Relaxed point defects in Y6WO12 (R-3)

Each is one defect in a periodic cell, named by the atoms that it adds and removes. Nearby atoms may have rearranged, and its site needn't be the most stable one. Unless it was free, the lattice is the bulk crystal's, which may come from another functional.

O in place of one Y atom (O49W4Y23, charge +1, atomic moments summing to 1.7 μB), loosely relaxed in r2SCAN:
76
Lattice="-4.8807 -8.4536 0 4.8807 -8.4536 0 0 -5.6357 12.4326" pbc="T T T"
Y 0.819 -13.414 0.15
Y -2.282 -10.906 0.194
Y 1.444 -9.49 0.22
O -0.775 -9.386 0.649
O -1.246 -12.871 0.669
O 2.027 -11.558 0.672
O -3.734 -7.202 1.005
O 3.338 -8.124 1.099
O 0.554 -1.519 1.074
O -1.058 -6.852 2.044
O -0.509 -4.11 2.063
O 1.693 -5.98 2.152
O 0.761 -13.208 2.536
O -2.038 -10.988 2.512
O 1.241 -9.664 2.514
Y -1.443 -12.994 2.933
Y 2.282 -11.636 2.922
Y -0.822 -9.138 2.94
Y 1.734 -15.1 3.087
W 0.05 -5.615 3.134
Y -4.067 -10.562 3.323
Y 2.519 -8.121 3.332
O 3.622 -10.061 3.736
O -2.855 -8.669 3.809
O -0.583 -15.118 3.896
O 0.459 -7.188 4.13
O -1.587 -5.32 4.166
O 1.092 -4.397 4.161
O -1.06 -12.309 5.095
O 1.62 -11.599 5.195
O -0.505 -9.629 5.219
O -0.363 -15.074 5.287
O 0.974 -15.191 5.491
O 2.652 -8.229 5.506
O -4.109 -10.372 5.591
Y 3.418 -10.188 6.038
Y -2.529 -8.98 6.08
W 0.013 -11.309 6.232
Y -3.383 -12.312 6.394
Y 0.712 -7.868 6.396
Y 2.568 -13.611 6.465
O -2.906 -14.468 6.783
O 4.098 -12.189 6.83
O -1.43 -7.198 6.753
O -1.649 -10.917 7.237
O 1.077 -9.991 7.264
O 0.569 -12.66 7.371
O -1.039 -18.115 8.26
O 1.621 -17.25 8.283
O -0.431 -15.327 8.401
O -3.598 -12.581 8.62
O 2.858 -13.796 8.701
O 0.731 -7.492 8.668
Y -2.512 -14.524 9.107
Y 4.094 -11.917 9.132
Y -1.483 -7.419 9.113
W 0.013 -16.876 9.299
Y -2.286 -10.936 9.522
Y 1.423 -9.478 9.517
Y 0.851 -13.426 9.579
O -0.798 -9.383 9.936
O -1.242 -12.911 9.966
O 2.067 -11.523 9.966
O 0.538 -18.53 10.346
O -1.609 -16.611 10.363
O 1.144 -15.741 10.429
O -0.517 -21.003 11.402
O 3.816 -15.309 11.399
O -3.274 -14.437 11.375
O 0.81 -13.161 11.84
O -2.019 -11.003 11.804
O 1.237 -9.655 11.824
Y -1.442 -13.072 12.216
Y 2.296 -11.611 12.227
Y -0.847 -9.146 12.208
W 0.006 -5.655 12.413

O in place of one Y atom (O49W4Y23, charge -1), loosely relaxed in r2SCAN:
76
Lattice="-4.8807 -8.4536 0 4.8807 -8.4536 0 0 -5.6357 12.4326" pbc="T T T"
Y 0.861 -13.395 0.233
Y -2.277 -10.94 0.217
Y 1.428 -9.491 0.229
O -1.227 -12.905 0.635
O -0.786 -9.391 0.64
O 2.067 -11.531 0.653
O 3.275 -8.183 0.977
O -3.747 -7.227 0.966
O 0.53 -1.539 1.06
O 1.573 -5.967 2.044
O -1.074 -6.855 2.093
O -0.488 -4.04 2.085
O 0.821 -13.102 2.513
O -2.038 -11.027 2.475
O 1.238 -9.646 2.498
Y -1.415 -13.115 2.946
Y 2.31 -11.604 2.94
Y -0.858 -9.166 2.932
W -0.007 -5.625 3.126
O -0.725 -15.14 3.258
Y 1.404 -15.111 3.324
Y -4.061 -10.615 3.316
Y 2.586 -8.033 3.265
O -2.881 -8.751 3.694
O 3.619 -9.999 3.818
O 0.539 -7.136 4.188
O -1.551 -5.233 4.166
O 1.143 -4.412 4.157
O -1.039 -12.252 5.078
O 1.625 -11.574 5.203
O -0.535 -9.566 5.263
O 1.291 -15.236 5.483
O -4.081 -10.372 5.61
O 2.861 -8.026 5.631
O -1.728 -15.045 5.824
Y -2.72 -8.684 5.97
Y 3.438 -10.258 6.067
W -0.018 -11.275 6.242
Y 2.453 -13.7 6.409
Y -3.381 -12.281 6.372
Y 0.647 -7.896 6.412
O -2.765 -14.518 6.733
O 4.1 -12.202 6.812
O -1.308 -7.218 6.882
O 1.183 -9.941 7.209
O -1.591 -10.96 7.302
O 0.572 -12.604 7.398
O -1.021 -18.136 8.276
O 1.601 -17.242 8.28
O -0.433 -15.306 8.49
O -3.591 -12.594 8.609
O 2.835 -13.82 8.711
O 0.785 -7.502 8.676
Y 4.079 -11.979 9.098
Y -1.456 -7.434 9.131
Y -2.505 -14.53 9.163
W 0.036 -16.898 9.328
Y -2.285 -10.947 9.541
Y 1.453 -9.489 9.51
Y 0.837 -13.433 9.569
O -0.776 -9.415 9.92
O -1.254 -12.898 9.991
O 2.072 -11.535 9.956
O 0.558 -18.507 10.386
O -1.609 -16.65 10.382
O 1.174 -15.766 10.448
O -0.51 -21.041 11.346
O -0.984 -6.901 11.342
O -3.236 -14.463 11.376
O 0.789 -13.167 11.822
O -2 -10.998 11.826
O 1.249 -9.674 11.811
Y 2.307 -11.638 12.227
Y -0.815 -9.124 12.217
Y -1.46 -13.073 12.255
W -4.86 -14.102 12.42

O in place of one Y atom (O49W4Y23, charge -3), loosely relaxed in r2SCAN:
76
Lattice="-4.8807 -8.4536 0 4.8807 -8.4536 0 0 -5.6357 12.4326" pbc="T T T"
Y 0.879 -13.428 0.225
Y -2.245 -10.965 0.216
Y 1.46 -9.496 0.228
O -1.212 -12.941 0.629
O 2.064 -11.55 0.635
O -0.769 -9.398 0.618
O 3.298 -8.189 0.956
O -3.738 -7.242 0.965
O 0.575 -1.553 1.028
O -1.074 -6.851 2.023
O 1.574 -5.959 2.011
O -0.5 -4.064 2.036
O -1.993 -11.033 2.448
O 0.824 -13.138 2.49
O 1.254 -9.673 2.485
Y -1.416 -13.134 2.938
Y 2.324 -11.644 2.932
Y -0.821 -9.145 2.925
W 0.001 -5.648 3.089
O -0.742 -15.136 3.321
Y 1.389 -15.127 3.338
Y -4.015 -10.633 3.292
Y 2.614 -8.11 3.379
O 3.689 -10.086 3.694
O -2.85 -8.754 3.666
O 0.457 -7.177 4.111
O -1.559 -5.232 4.126
O 1.147 -4.417 4.104
O -0.963 -12.187 4.972
O 1.661 -11.552 5.185
O -0.52 -9.573 5.237
O 1.333 -15.267 5.485
O 2.643 -8.321 5.502
O -4.079 -10.332 5.561
Y 3.445 -10.213 6.001
Y -2.659 -8.717 5.971
W 0.008 -11.306 6.234
Y 2.521 -13.729 6.407
Y -3.389 -12.257 6.372
Y 0.735 -7.989 6.378
O -1.992 -13.94 6.802
O 4.084 -12.202 6.832
O 1.46 -5.938 6.765
O -1.28 -7.241 6.896
O 0.579 -12.691 7.337
O -1.568 -10.942 7.271
O 1.133 -10.036 7.294
O -1.008 -18.137 8.284
O 1.636 -17.278 8.3
O -0.428 -15.336 8.555
O 2.847 -13.838 8.716
O -3.623 -12.435 8.676
O 0.83 -7.563 8.744
Y -2.566 -14.407 8.926
Y 4.052 -11.959 9.067
Y -1.411 -7.451 9.115
W 0.048 -16.924 9.359
Y 0.827 -13.481 9.545
Y -2.265 -10.912 9.529
Y 1.484 -9.496 9.531
O -1.245 -12.887 9.948
O -0.745 -9.413 9.948
O 2.053 -11.565 9.965
O 0.608 -18.503 10.422
O 1.218 -15.764 10.448
O -1.524 -16.769 10.469
O -0.501 -21.039 11.335
O -3.244 -14.442 11.323
O -0.982 -6.918 11.343
O 0.791 -13.19 11.803
O -1.977 -11.014 11.825
O 1.262 -9.698 11.832
Y -1.462 -13.101 12.201
Y 2.318 -11.673 12.223
Y -0.802 -9.131 12.222
W -4.836 -14.111 12.387

O in place of one Y atom (O49W4Y23, charge -2, atomic moments summing to 0.9 μB), loosely relaxed in r2SCAN:
76
Lattice="-4.8807 -8.4536 0 4.8807 -8.4536 0 0 -5.6357 12.4326" pbc="T T T"
Y 0.878 -13.41 0.22
Y -2.251 -10.933 0.208
Y 1.439 -9.496 0.249
O -1.206 -12.909 0.619
O 2.079 -11.538 0.634
O -0.759 -9.385 0.634
O 3.311 -8.207 0.979
O -3.746 -7.226 0.977
O 0.567 -1.554 1.035
O -1.08 -6.837 2.043
O 1.575 -5.951 2.023
O -0.498 -4.067 2.033
O 0.809 -13.115 2.491
O -2 -11.017 2.457
O 1.249 -9.665 2.499
Y -1.427 -13.116 2.932
Y 2.328 -11.634 2.921
Y -0.83 -9.135 2.942
W 0.003 -5.634 3.102
O -0.754 -15.121 3.328
Y 1.377 -15.102 3.338
Y -4.023 -10.622 3.286
Y 2.603 -8.102 3.399
O 3.68 -10.085 3.721
O -2.87 -8.731 3.673
O 0.452 -7.18 4.121
O -1.562 -5.222 4.135
O 1.129 -4.398 4.123
O -1.051 -12.303 5.063
O 1.615 -11.577 5.187
O -0.572 -9.65 5.229
O 1.292 -15.223 5.496
O 2.631 -8.322 5.527
O -4.08 -10.324 5.578
Y 3.44 -10.221 6.005
Y -2.701 -8.669 5.953
W -0.014 -11.363 6.239
Y 0.686 -8.095 6.349
Y 2.533 -13.712 6.4
Y -3.367 -12.19 6.381
O 1.471 -5.957 6.427
O -2.129 -14.183 6.8
O 4.128 -12.192 6.833
O -1.28 -7.233 6.863
O 0.571 -12.725 7.348
O -1.578 -10.99 7.309
O 1.104 -10.078 7.302
O -1.002 -18.124 8.276
O 1.63 -17.249 8.274
O -0.402 -15.307 8.513
O 0.878 -7.521 8.625
O 2.871 -13.826 8.707
O -3.575 -12.567 8.658
Y 4.099 -11.97 9.078
Y -1.391 -7.434 9.087
Y -2.487 -14.513 9.208
W 0.065 -16.905 9.326
Y -2.255 -10.944 9.536
Y 1.493 -9.5 9.508
Y 0.876 -13.465 9.567
O -0.739 -9.4 9.908
O -1.2 -12.886 9.983
O 2.093 -11.55 9.956
O 0.589 -18.497 10.389
O -1.572 -16.656 10.397
O 1.209 -15.763 10.451
O -0.921 -6.89 11.306
O -0.485 -21.032 11.352
O -3.181 -14.447 11.384
O 0.823 -13.175 11.823
O -1.976 -10.994 11.81
O 1.268 -9.676 11.805
Y 2.327 -11.631 12.219
Y -0.796 -9.111 12.209
Y -1.434 -13.065 12.253
W -4.855 -14.096 12.429

O in place of one W atom (O49W3Y24, charge +2), loosely relaxed in r2SCAN:
76
Lattice="-4.8807 -8.4536 0 4.8807 -8.4536 0 0 -5.6357 12.4326" pbc="T T T"
Y 0.857 -13.376 0.206
Y -2.307 -10.885 0.223
Y 1.354 -9.498 0.195
O -1.257 -12.942 0.615
O 2.038 -11.523 0.639
O -0.765 -9.382 0.702
O 3.178 -8.006 0.845
O -3.435 -6.93 1.002
O 0.541 -1.983 1.078
O -0.545 -4.168 2.045
O -0.986 -6.889 2.085
O 1.649 -6.028 2.103
O 0.782 -13.105 2.524
O -1.937 -10.988 2.536
O 1.309 -9.608 2.478
Y -1.427 -13.071 2.9
Y 2.307 -11.606 2.907
Y -0.785 -9.105 2.968
W 0.033 -5.659 3.139
Y 1.482 -15.109 3.27
Y -3.995 -10.58 3.298
Y 2.637 -8.068 3.365
O -0.732 -15.023 3.736
O 3.667 -10.056 3.732
O -2.829 -8.712 3.745
O 1.11 -4.399 4.13
O 0.549 -7.194 4.196
O -1.571 -5.335 4.161
O -1.076 -12.497 5.186
O 1.616 -11.595 5.181
O -0.496 -9.714 5.196
O 1.255 -15.297 5.615
O -4.09 -10.346 5.6
O 2.861 -8.175 5.587
Y -0.813 -14.745 6.027
Y 3.451 -10.246 5.999
Y -2.592 -8.822 6.013
W 0.009 -11.282 6.226
Y 2.588 -13.705 6.393
Y -3.409 -12.3 6.414
Y 0.83 -7.817 6.425
O 4.114 -12.2 6.835
O -1.249 -7.244 6.843
O -2.857 -14.376 6.853
O 0.516 -12.835 7.26
O -1.595 -10.943 7.262
O 1.08 -10.062 7.289
O -1.06 -18.137 8.241
O 1.63 -17.265 8.292
O -0.529 -15.379 8.314
O 2.831 -13.799 8.667
O -3.635 -12.469 8.705
O 0.762 -7.52 8.7
Y 4.046 -11.937 9.057
Y -1.472 -7.389 9.057
Y -2.612 -14.427 9.152
W 0.009 -16.942 9.316
Y 0.808 -13.446 9.524
Y -2.29 -10.864 9.502
Y 1.454 -9.476 9.527
O -1.257 -12.829 9.901
O 2.025 -11.551 9.942
O -0.795 -9.281 10.004
O 0.48 -18.555 10.343
O -1.559 -16.684 10.387
O 1.106 -15.745 10.367
O 3.546 -15.054 11.445
O -2.904 -14.684 11.404
O 4.203 -12.748 11.422
O 0.721 -13.184 11.77
O -1.956 -10.935 11.768
O 1.241 -9.682 11.767
O 4.174 -13.937 12.216
Y -1.531 -13.071 12.249
Y 2.166 -11.605 12.245
Y -0.786 -9.015 12.29

O in place of one W atom (O49W3Y24, charge -2, atomic moments summing to 1.7 μB), loosely relaxed in r2SCAN:
76
Lattice="-4.8807 -8.4536 0 4.8807 -8.4536 0 0 -5.6357 12.4326" pbc="T T T"
O 4.317 -7.944 0.001
Y 1.466 -9.496 0.135
Y -2.341 -10.85 0.209
Y 0.852 -13.446 0.267
O -1.267 -12.889 0.651
O 1.99 -11.565 0.693
O -0.753 -9.385 0.667
O 3.2 -7.858 0.877
O -3.435 -6.928 1.108
O 0.539 -1.957 1.083
O -0.925 -6.913 2.098
O 1.642 -5.954 2.115
O -0.59 -4.183 2.07
O 1.329 -9.578 2.453
O 0.759 -13.082 2.596
O -1.952 -10.982 2.555
Y -1.439 -13.051 2.898
Y 2.293 -11.585 2.884
Y -0.784 -9.124 2.889
W 0.009 -5.635 3.128
Y 1.467 -15.095 3.271
Y -3.998 -10.568 3.285
Y 2.619 -8.063 3.371
O -0.754 -15.023 3.733
O 3.667 -10.049 3.743
O -2.815 -8.703 3.756
O 0.594 -7.172 4.213
O -1.574 -5.371 4.205
O 1.089 -4.359 4.155
O -1.07 -12.513 5.183
O 1.61 -11.592 5.174
O -0.506 -9.743 5.165
O 1.232 -15.311 5.641
O -4.09 -10.332 5.624
O 2.865 -8.191 5.597
Y -0.827 -14.751 6.014
Y 3.451 -10.261 5.992
Y -2.589 -8.803 6.018
W 0 -11.28 6.214
Y 2.59 -13.76 6.433
Y -3.43 -12.299 6.42
Y 0.84 -7.784 6.433
O -2.86 -14.356 6.823
O 4.098 -12.218 6.829
O -1.23 -7.25 6.816
O -1.609 -10.96 7.243
O 0.523 -12.828 7.268
O 1.068 -10.057 7.261
O -1.1 -18.197 8.222
O -0.607 -15.451 8.22
O 1.611 -17.237 8.321
O 2.835 -13.825 8.689
O -3.66 -12.501 8.707
O 0.79 -7.518 8.688
Y -2.598 -14.452 9.146
Y 4.038 -11.942 9.075
Y -1.426 -7.443 9.15
W -0.05 -16.952 9.322
Y -2.296 -10.91 9.543
Y 1.429 -9.495 9.512
Y 0.824 -13.404 9.575
O -0.751 -9.425 9.844
O -1.245 -12.873 9.897
O 2.043 -11.554 9.949
O 0.458 -18.547 10.332
O -1.635 -16.723 10.341
O 0.843 -15.673 10.373
O 3.36 -15.545 11.305
O -2.954 -14.627 11.394
O -0.617 -20.906 11.563
O -2.017 -10.942 11.736
O 1.216 -9.639 11.74
O 0.752 -13.147 11.806
Y -0.839 -8.986 12.195
Y -1.563 -13.059 12.28
Y 2.144 -11.522 12.25

O in place of one W atom (O49W3Y24, charge -4), loosely relaxed in r2SCAN:
76
Lattice="-4.8807 -8.4536 0 4.8807 -8.4536 0 0 -5.6357 12.4326" pbc="T T T"
Y 0.734 -13.558 0.116
Y -2.264 -10.807 0.13
Y 1.586 -9.462 0.154
O -1.257 -12.825 0.659
O 1.947 -11.622 0.675
O -0.683 -9.384 0.694
O -4.547 -8.396 1.107
O 2.67 -7.867 1.125
O -3.432 -7.384 1.133
O -4.032 -9.751 1.266
O -1.009 -6.797 2.016
O 1.542 -5.665 2.055
O -0.548 -3.986 2.077
O 0.777 -13.266 2.466
O -1.993 -10.994 2.567
O 1.219 -9.779 2.635
Y -1.412 -13.051 2.841
Y 2.263 -11.691 2.867
Y -0.811 -9.107 2.858
W -0.009 -5.586 3.064
Y 2.603 -8.156 3.23
Y 1.415 -15.145 3.361
Y -4.011 -10.606 3.386
O 3.658 -10.099 3.728
O -0.814 -15.028 3.754
O -2.798 -8.714 3.816
O 0.562 -7.143 4.102
O -1.674 -5.317 4.127
O 0.979 -4.358 4.239
O -1.059 -12.488 5.129
O 1.587 -11.596 5.149
O -0.498 -9.699 5.18
O 1.209 -15.308 5.633
O -4.104 -10.306 5.636
O 2.857 -8.209 5.621
Y -0.879 -14.768 5.999
Y 3.428 -10.267 6
Y -2.565 -8.81 6.049
W 0.003 -11.272 6.184
Y 2.603 -13.752 6.413
Y -3.496 -12.292 6.431
Y 0.836 -7.788 6.4
O -2.905 -14.348 6.758
O 4.074 -12.225 6.78
O -1.219 -7.218 6.766
O 0.517 -12.831 7.214
O -1.624 -10.96 7.208
O 1.077 -10.066 7.25
O -0.985 -18.202 8.198
O 1.661 -17.186 8.241
O -0.628 -15.398 8.22
O 2.861 -13.836 8.677
O -3.684 -12.482 8.673
O 0.781 -7.538 8.661
Y -2.619 -14.431 9.135
Y 4.011 -11.938 9.201
Y -1.445 -7.435 9.22
W 0.01 -16.924 9.304
Y 0.809 -13.414 9.478
Y -2.293 -10.921 9.477
Y 1.417 -9.485 9.564
O -1.237 -12.814 9.767
O 1.933 -11.538 9.84
O -0.758 -9.47 9.846
O 0.703 -18.349 10.337
O 0.936 -15.602 10.278
O -1.537 -16.866 10.352
O -0.601 -20.509 11.332
O -2.726 -14.671 11.251
O 3.429 -15.688 11.358
O 0.743 -13.178 11.654
O -2.069 -11.07 11.745
O 1.199 -9.583 11.814
Y -1.442 -13.171 12.109
Y 2.322 -11.699 12.233
Y -0.94 -9.166 12.158

O in place of one W atom (O49W3Y24, charge -1, atomic moments summing to 2.6 μB), loosely relaxed in r2SCAN:
76
Lattice="-4.8807 -8.4536 0 4.8807 -8.4536 0 0 -5.6357 12.4326" pbc="T T T"
O 4.323 -7.923 0.029
Y 0.837 -13.448 0.242
Y -2.313 -10.863 0.199
Y 1.46 -9.486 0.165
O -1.264 -12.879 0.642
O 1.978 -11.57 0.671
O -0.747 -9.391 0.665
O 3.191 -7.846 0.89
O -3.429 -7.025 1.086
O 0.464 -1.952 1.071
O -0.97 -6.883 2.087
O 1.627 -5.943 2.111
O -0.551 -4.129 2.072
O -2.001 -10.985 2.526
O 1.311 -9.585 2.462
O 0.776 -13.123 2.554
Y -1.435 -13.052 2.889
Y 2.29 -11.593 2.879
Y -0.806 -9.12 2.886
W 0.007 -5.63 3.131
Y 1.462 -15.104 3.314
Y -4.014 -10.586 3.349
Y 2.617 -8.065 3.367
O -0.755 -15.018 3.735
O 3.657 -10.051 3.746
O -2.83 -8.714 3.759
O 0.573 -7.164 4.202
O -1.587 -5.347 4.189
O 1.079 -4.373 4.174
O -1.071 -12.508 5.173
O 1.607 -11.591 5.165
O -0.51 -9.738 5.161
O 1.242 -15.305 5.628
O -4.096 -10.337 5.628
O 2.864 -8.184 5.595
Y -0.824 -14.746 6.018
Y 3.437 -10.254 6.002
Y -2.588 -8.81 6.019
W 0.001 -11.278 6.211
Y 2.594 -13.746 6.433
Y -3.434 -12.302 6.436
Y 0.843 -7.784 6.433
O -2.852 -14.357 6.832
O 4.093 -12.205 6.841
O -1.233 -7.251 6.819
O -1.607 -10.961 7.242
O 0.525 -12.828 7.259
O 1.069 -10.054 7.26
O -1.089 -18.175 8.237
O -0.57 -15.425 8.243
O 1.612 -17.241 8.304
O 2.848 -13.826 8.69
O -3.659 -12.503 8.713
O 0.785 -7.52 8.686
Y -2.596 -14.452 9.14
Y 4.039 -11.944 9.089
Y -1.427 -7.443 9.118
W -0.028 -16.945 9.316
Y -2.294 -10.922 9.534
Y 1.431 -9.482 9.52
Y 0.836 -13.416 9.562
O -1.235 -12.874 9.892
O 2.035 -11.544 9.945
O -0.765 -9.417 9.862
O 0.468 -18.535 10.339
O -1.614 -16.679 10.349
O 0.941 -15.697 10.377
O 3.404 -15.524 11.333
O -2.955 -14.631 11.396
O -0.617 -20.893 11.576
O -2.028 -10.971 11.747
O 0.755 -13.157 11.796
O 1.214 -9.627 11.757
Y -1.522 -13.079 12.24
Y 2.149 -11.531 12.247
Y -0.869 -9.056 12.181

O in place of one W atom (O49W3Y24, charge -3, atomic moments summing to 0.9 μB), loosely relaxed in r2SCAN:
76
Lattice="-4.8807 -8.4536 0 4.8807 -8.4536 0 0 -5.6357 12.4326" pbc="T T T"
Y 0.735 -13.531 0.11
Y -2.246 -10.815 0.125
Y 1.596 -9.486 0.149
O -1.258 -12.821 0.666
O 1.953 -11.617 0.679
O -0.68 -9.379 0.707
O -4.568 -8.454 0.695
O 2.851 -7.88 1.118
O -3.616 -7.439 1.111
O -4.186 -9.717 1.2
O 1.53 -5.771 2.046
O -1.105 -6.805 2.057
O -0.533 -3.999 2.079
O 0.78 -13.263 2.466
O -2.046 -10.989 2.519
O 1.237 -9.732 2.596
Y -1.423 -13.055 2.846
Y 2.258 -11.678 2.87
Y -0.821 -9.114 2.872
W -0.022 -5.597 3.078
Y 2.588 -8.138 3.299
Y 1.442 -15.123 3.395
Y -4.027 -10.606 3.397
O -0.805 -15.028 3.749
O 3.65 -10.083 3.724
O -2.823 -8.718 3.802
O 0.537 -7.154 4.113
O -1.656 -5.295 4.15
O 0.998 -4.381 4.215
O -1.057 -12.485 5.123
O 1.588 -11.586 5.149
O -0.506 -9.704 5.178
O 1.222 -15.299 5.627
O -4.103 -10.322 5.62
O 2.854 -8.203 5.619
Y -0.868 -14.759 6.004
Y 3.422 -10.266 6.011
Y -2.566 -8.817 6.051
W 0.003 -11.273 6.189
Y 2.609 -13.749 6.437
Y -3.489 -12.299 6.438
Y 0.835 -7.785 6.421
O -2.895 -14.35 6.768
O 4.082 -12.22 6.793
O -1.223 -7.226 6.784
O 0.517 -12.829 7.224
O -1.624 -10.96 7.211
O 1.077 -10.063 7.251
O -0.995 -18.191 8.201
O 1.661 -17.179 8.247
O -0.613 -15.395 8.225
O 2.87 -13.831 8.692
O -3.667 -12.485 8.679
O 0.788 -7.531 8.676
Y -2.605 -14.429 9.151
Y 4.032 -11.927 9.205
Y -1.432 -7.433 9.224
W 0.014 -16.918 9.302
Y 0.829 -13.411 9.498
Y -2.281 -10.924 9.484
Y 1.426 -9.481 9.558
O -1.213 -12.815 9.8
O 1.949 -11.534 9.863
O -0.752 -9.467 9.86
O 0.697 -18.368 10.324
O 0.926 -15.606 10.305
O -1.534 -16.865 10.359
O -0.588 -20.514 11.346
O -2.707 -14.658 11.276
O 3.432 -15.675 11.372
O 0.78 -13.174 11.715
O -2.071 -11.077 11.765
O 1.206 -9.575 11.82
Y -1.412 -13.161 12.123
Y 2.337 -11.654 12.207
Y -0.936 -9.171 12.158

Y in place of one O atom (O47W4Y25, charge +1), loosely relaxed in r2SCAN:
76
Lattice="-4.8807 -8.4536 0 4.8807 -8.4536 0 0 -5.6357 12.4326" pbc="T T T"
W 4.87 -8.458 0.021
Y 0.881 -13.437 0.199
Y -2.316 -10.874 0.234
Y 1.426 -9.471 0.196
O -1.184 -12.823 0.597
O 2.01 -11.53 0.585
O -0.785 -9.371 0.61
O 3.256 -8.13 1.043
O -3.785 -7.25 1.052
O 0.505 -1.55 1.069
O -1.068 -6.865 2.049
O 1.621 -5.902 2.069
O -0.526 -4.071 2.075
O 1.249 -9.672 2.436
O 0.826 -13.184 2.479
O -2.042 -10.984 2.479
Y -1.373 -13.015 2.833
Y 2.294 -11.629 2.897
Y -0.811 -9.118 2.899
W 0.023 -5.635 3.079
Y 1.448 -15.162 3.301
Y -4.059 -10.62 3.329
Y 2.581 -8.132 3.272
O -0.797 -15.034 3.61
O 3.641 -10.054 3.736
O -2.81 -8.743 3.775
O 0.515 -7.178 4.127
O -1.639 -5.346 4.1
O 1.019 -4.416 4.199
O -1.014 -12.463 5.065
O 1.743 -11.631 5.192
O -0.404 -9.696 5.17
O 2.779 -8.175 5.543
O 1.112 -15.341 5.647
O -4.107 -10.332 5.608
Y -1.033 -14.662 5.754
Y 3.46 -10.183 6.028
Y -2.41 -9.035 5.983
Y 2.643 -13.532 6.202
W 0.048 -11.352 6.254
Y 0.773 -7.811 6.369
Y -3.476 -12.287 6.452
O -2.906 -14.361 6.798
O 4.098 -12.159 6.899
O -1.354 -7.244 6.858
O 0.492 -13.047 7.217
O -1.656 -10.981 7.194
O 1.044 -10.151 7.34
Y 1.138 -15.349 7.823
O -1.162 -18.181 8.398
O 1.806 -17.308 8.429
O 0.843 -7.542 8.628
O 2.71 -13.876 8.716
O -3.617 -12.497 8.689
Y -2.586 -14.414 9.092
Y 4.095 -11.958 9.163
Y -1.198 -7.435 9.205
Y -2.275 -10.858 9.495
W -0.159 -17.038 9.58
Y 1.503 -9.451 9.56
Y 0.832 -13.099 9.731
O -1.266 -12.876 9.98
O -0.686 -9.402 9.976
O 2.136 -11.464 10.051
O 0.795 -15.49 10.212
O 0.593 -18.688 10.345
O -1.763 -16.42 10.355
O -0.546 -21.029 11.411
O 3.754 -15.34 11.409
O -3.346 -14.412 11.366
O -1.985 -10.99 11.821
O 0.778 -13.074 11.903
O 1.273 -9.641 11.854
Y -1.489 -13.059 12.249
Y 2.339 -11.589 12.302
Y -0.816 -9.137 12.254

Y in place of one O atom (O47W4Y25, charge +3), loosely relaxed in r2SCAN:
76
Lattice="-4.8807 -8.4536 0 4.8807 -8.4536 0 0 -5.6357 12.4326" pbc="T T T"
W 4.857 -8.447 0.047
Y 0.884 -13.437 0.21
Y -2.327 -10.861 0.236
Y 1.434 -9.477 0.203
O -1.183 -12.81 0.58
O 2.025 -11.538 0.597
O -0.78 -9.375 0.6
O 3.256 -8.11 1.053
O -3.788 -7.245 1.054
O 0.492 -1.528 1.084
O -1.06 -6.867 2.047
O 1.616 -5.903 2.07
O -0.5 -4.07 2.081
O 1.247 -9.68 2.445
O 0.816 -13.184 2.476
O -2.06 -10.984 2.47
Y -1.366 -13.005 2.81
Y 2.3 -11.648 2.878
Y -0.818 -9.124 2.859
W 0.038 -5.648 3.061
Y 1.451 -15.166 3.275
Y -4.07 -10.633 3.331
Y 2.575 -8.149 3.285
O -0.807 -15.027 3.607
O 3.623 -10.082 3.778
O -2.801 -8.743 3.786
O 0.496 -7.19 4.146
O -1.674 -5.337 4.063
O 0.986 -4.452 4.232
O -1.059 -12.458 5.073
O 1.67 -11.667 5.239
O -0.401 -9.784 5.167
O -4.087 -10.344 5.622
O 2.788 -8.167 5.561
O 1.11 -15.355 5.67
Y -1.009 -14.657 5.708
Y 3.487 -10.172 6.038
Y -2.423 -9.028 5.958
Y 2.721 -13.552 6.146
W 0.033 -11.331 6.226
Y -3.453 -12.301 6.444
Y 0.801 -7.772 6.396
O -2.826 -14.367 6.869
O 4.104 -12.163 6.882
O -1.364 -7.253 6.872
O 0.425 -13.052 7.226
O -1.589 -11.005 7.209
O 1.045 -10.171 7.334
Y 1.215 -15.327 7.804
O -1.169 -18.165 8.408
O 1.751 -17.291 8.394
O 0.833 -7.534 8.642
O 2.71 -13.876 8.696
O -3.633 -12.46 8.691
Y -2.674 -14.361 9.16
Y 4.077 -11.964 9.153
Y -1.183 -7.424 9.26
Y -2.261 -10.861 9.506
W -0.18 -17.065 9.604
Y 1.478 -9.456 9.558
Y 0.848 -13.08 9.736
O -1.256 -12.894 9.944
O 2.144 -11.454 10.05
O -0.7 -9.397 9.967
O 0.789 -15.495 10.158
O -1.753 -16.39 10.288
O 0.625 -18.63 10.351
O -0.532 -21.026 11.399
O 3.745 -15.335 11.429
O -3.345 -14.416 11.382
O -1.986 -10.999 11.8
O 1.279 -9.624 11.83
O 0.787 -13.08 11.894
Y -1.476 -13.061 12.244
Y 2.346 -11.582 12.298
Y -0.812 -9.149 12.264
